Relaxed structures: R-3m KLaS2(10-14) on Pm-3m Sr3BiN(110)

3 cells of KLaS2(10-14) on 3 of Sr3BiN(110), with [20-2-1] along [1-11]; the film is strained by +2.8% and −0.4% in the plane and −0.3% along its normal. The learned potential PET-MAD placed the film on the substrate, for up to three pairs of terminations. DFT then relaxed up to 6 Å on each side of the interface, with the rest of the substrate held and the rest of the film rigid, and the same atoms of each slab alone.

The interface (18 Bi, 18 K, 18 La, 18 N, 36 S and 54 Sr atoms), relaxed in r2SCAN+rVV10:
162
Lattice="5.2091 7.3668 0 -10.4183 7.3668 0 0 0 53.76" pbc="T T F"
Sr -2.604 2.093 7.412
Sr -7.814 9.46 7.412
Sr -2.605 9.46 7.412
Sr -5.206 7.148 8.735
Sr 0.003 7.148 8.735
Sr -5.206 14.515 8.735
N -7.817 7.582 8.805
N -2.608 7.582 8.805
N 2.601 7.582 8.805
Bi 0.001 3.574 8.943
Bi -5.208 10.941 8.943
Bi 0.001 10.941 8.943
Sr -2.602 5.397 10.471
Sr 2.607 5.397 10.471
Sr -2.602 12.764 10.471
Sr -7.813 9.079 10.821
Sr -2.604 9.079 10.821
Sr 2.605 9.079 10.821
Bi 0 0 12.498
Sr -5.209 3.683 12.498
N -2.605 3.683 12.498
Sr 0 3.683 12.498
N 2.605 3.683 12.498
Bi -5.209 7.367 12.498
Bi 0 7.367 12.498
Sr -5.209 11.05 12.498
N -2.605 11.05 12.498
Sr -2.605 1.842 14.34
Sr -7.814 5.525 14.34
Sr -2.605 5.525 14.34
Sr 2.605 5.525 14.34
Sr -7.814 9.209 14.34
Sr -2.605 9.209 14.34
Sr 0 0 16.181
Bi -5.209 3.683 16.181
Bi 0 3.683 16.181
N -7.814 7.367 16.181
Sr -5.209 7.367 16.181
N -2.605 7.367 16.181
Sr 0 7.367 16.181
N 2.605 7.367 16.181
Bi -5.209 11.05 16.181
Sr -2.605 1.842 18.023
Sr -7.814 5.525 18.023
Sr -2.605 5.525 18.023
Sr 2.605 5.525 18.023
Sr -7.814 9.209 18.023
Sr -2.605 9.209 18.023
Bi 0 0 19.865
Sr -5.209 3.683 19.865
N -2.605 3.683 19.865
Sr 0 3.683 19.865
N 2.605 3.683 19.865
Bi -5.209 7.367 19.865
Bi 0 7.367 19.865
Sr -5.209 11.05 19.865
N -2.605 11.05 19.865
Sr -2.605 1.842 21.707
Sr -7.814 5.525 21.707
Sr -2.605 5.525 21.707
Sr 2.605 5.525 21.707
Sr -7.814 9.209 21.707
Sr -2.605 9.209 21.707
Sr 0.001 0.01 23.546
N -7.789 7.404 23.548
Sr -5.177 7.387 23.515
N -2.621 7.355 23.549
Bi 0.004 10.994 23.502
Bi 0.022 3.65 23.561
N 2.594 7.313 23.598
Sr -0.038 7.409 23.559
Bi -5.24 11.043 23.596
Sr 2.557 5.512 25.226
Sr -2.664 5.359 25.256
Sr -2.477 12.758 25.267
Sr -7.777 9.047 25.362
Sr -2.692 9.143 25.548
Sr -2.589 1.859 25.554
Bi -10.269 7.457 26.972
Bi -0.142 7.147 27.053
Bi -5.25 7.492 27.152
N -2.576 11.31 27.247
N -2.714 3.745 27.329
Sr -5.123 11.07 27.589
Sr -0.204 10.526 27.749
Sr -0.04 3.554 27.865
N 2.704 4.191 28.43
Sr -2.827 5.814 28.495
Sr 2.686 6.638 28.504
Sr -7.878 5.938 28.667
La -7.522 11.168 30.566
S -4.512 11.734 30.608
S -1.042 9.406 30.821
La -3.943 8.952 30.943
S -0.055 3.751 31.02
K -3.016 2.745 31.058
K -10.102 7.736 31.095
S -6.838 8.274 31.147
La -0.31 6.683 31.228
S -3.268 6.1 31.301
S 2.456 6.877 31.262
K -6.325 5.101 31.412
S -3.997 8.889 33.815
S -7.527 11.249 33.938
S -0.514 6.434 34.02
La -6.906 8.49 34.046
K -4.392 12.145 33.964
La 0.082 3.542 34.053
K -0.814 9.699 34.118
S -2.838 3.176 34.248
La -3.4 6.03 34.158
K 2.692 7.155 34.235
S -9.796 8.063 34.233
S -6.287 5.6 34.311
S -0.018 3.45 37.002
S -3.49 5.905 37.002
S -6.963 8.361 37.002
La -2.911 3.047 37.149
La -6.384 5.502 37.149
K -0.306 6.732 37.148
La -9.856 7.958 37.149
K -3.778 9.188 37.148
K -7.251 11.644 37.148
S 2.879 7.559 37.297
S -0.594 10.014 37.297
S -4.067 12.47 37.297
S -2.988 2.933 40.052
S -6.46 5.389 40.052
S -9.933 7.844 40.052
K 0.197 3.76 40.199
K -3.276 6.216 40.199
La 2.801 7.441 40.2
K -6.748 8.671 40.199
La -0.672 9.897 40.2
La -4.144 12.352 40.2
S -0.091 7.042 40.348
S -3.564 9.498 40.348
S -7.037 11.953 40.348
S 2.729 7.351 43.105
S -0.743 9.807 43.105
S -4.216 12.262 43.105
K -2.775 3.247 43.232
K -6.247 5.702 43.232
K -9.72 8.158 43.232
S 0.414 4.073 43.335
S -3.059 6.529 43.335
La -0.151 6.958 43.255
S -6.532 8.984 43.335
La -3.624 9.413 43.255
La -7.096 11.869 43.255
La 0.291 3.899 46.129
La -3.182 6.354 46.129
S -0.271 6.793 46.113
La -6.655 8.81 46.129
S -3.744 9.248 46.113
S -7.216 11.704 46.113
K 2.968 7.682 46.318
K -0.505 10.137 46.318
K -3.978 12.593 46.318
S -2.511 3.618 46.365
S -5.983 6.073 46.365
S -9.456 8.529 46.365

The strained slab of R-3m KLaS2(10-14) alone (18 K, 18 La and 36 S atoms), relaxed in r2SCAN+rVV10:
72
Lattice="5.2091 7.3668 0 -10.4183 7.3668 0 0 0 28.8" pbc="T T F"
K -3.088 2.825 6.728
K -6.561 5.28 6.729
S 2.393 6.893 6.7
K -10.033 7.736 6.734
S -1.079 9.348 6.7
S -4.552 11.804 6.7
S 0.153 3.724 6.938
S -3.319 6.18 6.937
La -0.416 6.604 6.938
S -6.792 8.636 6.938
La -3.888 9.059 6.937
La -7.361 11.515 6.938
S -0.547 6.417 9.726
S -4.019 8.873 9.726
S -7.492 11.329 9.726
La 0.021 3.537 9.81
La -3.451 5.992 9.81
K 2.653 7.255 9.842
La -6.923 8.449 9.81
K -0.822 9.71 9.843
K -4.294 12.168 9.843
S -2.854 3.154 9.96
S -6.327 5.61 9.961
S -9.799 8.065 9.961
S -0.032 3.455 12.726
S -3.505 5.911 12.726
S -6.978 8.367 12.726
La -2.925 3.052 12.873
La -6.398 5.508 12.873
K -0.32 6.738 12.873
La -9.871 7.964 12.873
K -3.793 9.194 12.873
K -7.266 11.649 12.873
S 2.864 7.564 13.021
S -0.609 10.02 13.021
S -4.082 12.476 13.021
S -3.002 2.939 15.776
S -6.475 5.394 15.776
S -9.948 7.85 15.776
K 0.183 3.766 15.923
K -3.29 6.221 15.923
La 2.787 7.447 15.924
K -6.763 8.677 15.923
La -0.686 9.902 15.924
La -4.159 12.358 15.924
S -0.106 7.048 16.072
S -3.579 9.503 16.072
S -7.051 11.959 16.072
S 2.715 7.357 18.829
S -0.758 9.812 18.829
S -4.231 12.268 18.829
K -2.789 3.252 18.956
K -6.262 5.708 18.956
La -0.166 6.963 18.979
K -9.735 8.164 18.956
La -3.638 9.419 18.979
La -7.111 11.874 18.979
S 0.399 4.079 19.059
S -3.073 6.534 19.059
S -6.546 8.99 19.059
S -0.285 6.798 21.838
S -3.758 9.254 21.838
S -7.231 11.71 21.838
La 0.276 3.904 21.853
La -3.197 6.36 21.853
La -6.669 8.816 21.853
K 2.953 7.687 22.042
K -0.52 10.143 22.042
K -3.992 12.599 22.042
S -2.525 3.623 22.089
S -5.998 6.079 22.089
S -9.471 8.534 22.089
